Relaxed structures: Rb2KAs

In Rb2KAs, a fraction x of the As atoms was replaced by P. Every composition used one cell of 16 atoms with 4 of these sites, and the atoms and the lattice relaxed.

Rb2KAs (Cmcm), relaxed in HSE06 (VASP):
{"group": "Cmcm", "cell": {"a": 5.902, "b": 10.237, "c": 10.889}, "sites": [["As", "4c", 0, 0.3329, 0.25], ["K", "4c", 0, 0.0003, 0.75], ["Rb", "8f", 0, 0.3334, 0.5822]]}

Rb2KAs (started in Cmcm), relaxed in PBEsol (VASP):
{"group": "P6_3/mmc", "cell": {"a": 5.841, "c": 10.744}, "sites": [["As", "2d", "1/3", "2/3", 0.75], ["K", "2b", 0, 0, 0.25], ["Rb", "4f", "1/3", "2/3", 0.0817]]}

Rb2KAs (started in Cmcm), relaxed in r2SCAN (VASP):
{"group": "P6_3/mmc", "cell": {"a": 5.887, "c": 10.855}, "sites": [["As", "2d", "1/3", "2/3", 0.75], ["K", "2b", 0, 0, 0.25], ["Rb", "4f", "1/3", "2/3", 0.0827]]}

Rb2KAs (started in Cmcm), relaxed in SG4 (VASP):
{"group": "P6_3/mmc", "cell": {"a": 5.867, "c": 10.793}, "sites": [["As", "2d", "1/3", "2/3", 0.75], ["K", "2b", 0, 0, 0.25], ["Rb", "4f", "1/3", "2/3", 0.0814]]}

Rb8K4As3P (Imm2), relaxed in PBEsol (VASP):
{"group": "Imm2", "cell": {"a": 5.811, "b": 21.379, "c": 10.066}, "sites": [["As", "2a", 0, 0, 0.667], ["As", "4d", 0, 0.2495, 0.3333], ["K", "2a", 0, 0, 0.0042], ["K", "2b", 0, 0.5, 0.9957], ["K", "4d", 0, 0.2503, 0], ["P", "2b", 0, 0.5, 0.6664], ["Rb", "4d", 0, 0.0836, 0.3328], ["Rb", "4d", 0, 0.1667, 0.6669], ["Rb", "4d", 0, 0.3362, 0.6665], ["Rb", "4d", 0, 0.4165, 0.334]]}

Rb8K4As3P (Imm2), relaxed in r2SCAN (VASP):
{"group": "Imm2", "cell": {"a": 5.858, "b": 21.609, "c": 10.146}, "sites": [["As", "2a", 0, 0, 0.6669], ["As", "4d", 0, 0.2495, 0.3334], ["K", "2a", 0, 0, 0.0039], ["K", "2b", 0, 0.5, 0.9958], ["K", "4d", 0, 0.2505, 0], ["P", "2b", 0, 0.5, 0.6663], ["Rb", "4d", 0, 0.0831, 0.3324], ["Rb", "4d", 0, 0.167, 0.6671], ["Rb", "4d", 0, 0.3355, 0.6663], ["Rb", "4d", 0, 0.4169, 0.3343]]}

Rb8K4As3P (Imm2), relaxed in SG4 (VASP):
{"group": "Imm2", "cell": {"a": 5.835, "b": 21.47, "c": 10.109}, "sites": [["As", "2a", 0, 0, 0.667], ["As", "4d", 0, 0.2495, 0.3332], ["K", "2a", 0, 0, 0.0044], ["K", "2b", 0, 0.5, 0.9956], ["K", "4d", 0, 0.2502, 0.9999], ["P", "2b", 0, 0.5, 0.6665], ["Rb", "4d", 0, 0.0838, 0.3329], ["Rb", "4d", 0, 0.1666, 0.6667], ["Rb", "4d", 0, 0.3365, 0.6666], ["Rb", "4d", 0, 0.4163, 0.3339]]}

Rb4K2AsP (C2/m), relaxed in PBEsol (VASP):
{"group": "C2/m", "cell": {"a": 23.503, "b": 5.781, "c": 10.013, "beta": 115.18}, "sites": [["As", "4i", 0.1245, 0.5, 0.2915], ["K", "4i", 0.1248, 0, 0.1204], ["K", "4i", 0.1253, 0.5, 0.6295], ["P", "4i", 0.1255, 0, 0.7919], ["Rb", "4i", 0.0394, 0, 0.3735], ["Rb", "4i", 0.0422, 0.5, 0.8746], ["Rb", "4i", 0.2077, 0, 0.5417], ["Rb", "4i", 0.2107, 0.5, 0.0437]]}

Rb4K2AsP (C2/m), relaxed in r2SCAN (VASP):
{"group": "C2/m", "cell": {"a": 23.754, "b": 5.829, "c": 10.095, "beta": 115.12}, "sites": [["As", "4i", 0.1245, 0.5, 0.2914], ["K", "4i", 0.1245, 0, 0.1203], ["K", "4i", 0.1255, 0.5, 0.6294], ["P", "4i", 0.1255, 0, 0.7918], ["Rb", "4i", 0.0401, 0, 0.3747], ["Rb", "4i", 0.0426, 0.5, 0.8745], ["Rb", "4i", 0.2074, 0, 0.5415], ["Rb", "4i", 0.21, 0.5, 0.0428]]}

Rb4K2AsP (C2/m), relaxed in SG4 (VASP):
{"group": "C2/m", "cell": {"a": 23.597, "b": 5.803, "c": 10.053, "beta": 115.17}, "sites": [["As", "4i", 0.1245, 0.5, 0.2915], ["K", "4i", 0.1247, 0, 0.1203], ["K", "4i", 0.1253, 0.5, 0.6297], ["P", "4i", 0.1255, 0, 0.792], ["Rb", "4i", 0.0392, 0, 0.3732], ["Rb", "4i", 0.0421, 0.5, 0.8746], ["Rb", "4i", 0.2078, 0, 0.5416], ["Rb", "4i", 0.2109, 0.5, 0.0441]]}

Rb8K4AsP3 (Imm2), relaxed in HSE06 (VASP):
{"group": "Imm2", "cell": {"a": 5.809, "b": 21.456, "c": 10.081}, "sites": [["As", "2b", 0, 0.5, 0.3325], ["K", "2a", 0, 0, 0.004], ["K", "2b", 0, 0.5, 0.9954], ["K", "4d", 0, 0.2496, 0.0004], ["P", "2a", 0, 0, 0.3331], ["P", "4d", 0, 0.2505, 0.6672], ["Rb", "4d", 0, 0.0845, 0.666], ["Rb", "4d", 0, 0.1652, 0.3337], ["Rb", "4d", 0, 0.332, 0.333], ["Rb", "4d", 0, 0.4153, 0.6672]]}

Rb8K4AsP3 (Imm2), relaxed in PBEsol (VASP):
{"group": "Imm2", "cell": {"a": 5.749, "b": 21.165, "c": 9.959}, "sites": [["As", "2b", 0, 0.5, 0.6671], ["K", "2a", 0, 0, 0.9957], ["K", "2b", 0, 0.5, 0.0043], ["K", "4d", 0, 0.2497, 0], ["P", "2a", 0, 0, 0.6664], ["P", "4d", 0, 0.2505, 0.3333], ["Rb", "4d", 0, 0.0848, 0.3341], ["Rb", "4d", 0, 0.165, 0.6665], ["Rb", "4d", 0, 0.3322, 0.6668], ["Rb", "4d", 0, 0.4152, 0.3327]]}

Rb8K4AsP3 (Imm2), relaxed in r2SCAN (VASP):
{"group": "Imm2", "cell": {"a": 5.799, "b": 21.409, "c": 10.044}, "sites": [["As", "2b", 0, 0.5, 0.667], ["K", "2a", 0, 0, 0.9959], ["K", "2b", 0, 0.5, 0.004], ["K", "4d", 0, 0.2495, 0], ["P", "2a", 0, 0, 0.6663], ["P", "4d", 0, 0.2505, 0.3333], ["Rb", "4d", 0, 0.0842, 0.3343], ["Rb", "4d", 0, 0.1656, 0.6664], ["Rb", "4d", 0, 0.3319, 0.667], ["Rb", "4d", 0, 0.4157, 0.3324]]}

Rb8K4AsP3 (Imm2), relaxed in SG4 (VASP):
{"group": "Imm2", "cell": {"a": 5.771, "b": 21.245, "c": 9.997}, "sites": [["As", "2b", 0, 0.5, 0.3329], ["K", "2a", 0, 0, 0.0045], ["K", "2b", 0, 0.5, 0.9955], ["K", "4d", 0, 0.2497, 0.0001], ["P", "2a", 0, 0, 0.3336], ["P", "4d", 0, 0.2505, 0.6668], ["Rb", "4d", 0, 0.0849, 0.666], ["Rb", "4d", 0, 0.1647, 0.3335], ["Rb", "4d", 0, 0.3322, 0.3331], ["Rb", "4d", 0, 0.415, 0.6672]]}

Rb2KP (Cmcm), relaxed in HSE06 (VASP):
{"group": "Cmcm", "cell": {"a": 5.776, "b": 10.027, "c": 10.676}, "sites": [["K", "4c", 0, 0.0005, 0.75], ["P", "4c", 0, 0.3327, 0.25], ["Rb", "8f", 0, 0.3334, 0.5821]]}

Rb2KP (started in Cmcm), relaxed in PBEsol (VASP):
{"group": "P6_3/mmc", "cell": {"a": 5.718, "c": 10.53}, "sites": [["K", "2b", 0, 0, 0.25], ["P", "2d", "1/3", "2/3", 0.75], ["Rb", "4f", "1/3", "2/3", 0.0816]]}

Rb2KP (started in Cmcm), relaxed in r2SCAN (VASP):
{"group": "P6_3/mmc", "cell": {"a": 5.769, "c": 10.655}, "sites": [["K", "2b", 0, 0, 0.25], ["P", "2d", "1/3", "2/3", 0.75], ["Rb", "4f", "1/3", "2/3", 0.0826]]}

Rb2KP (started in Cmcm), relaxed in SG4 (VASP):
{"group": "P6_3/mmc", "cell": {"a": 5.738, "c": 10.568}, "sites": [["K", "2b", 0, 0, 0.25], ["P", "2d", "1/3", "2/3", 0.75], ["Rb", "4f", "1/3", "2/3", 0.0814]]}
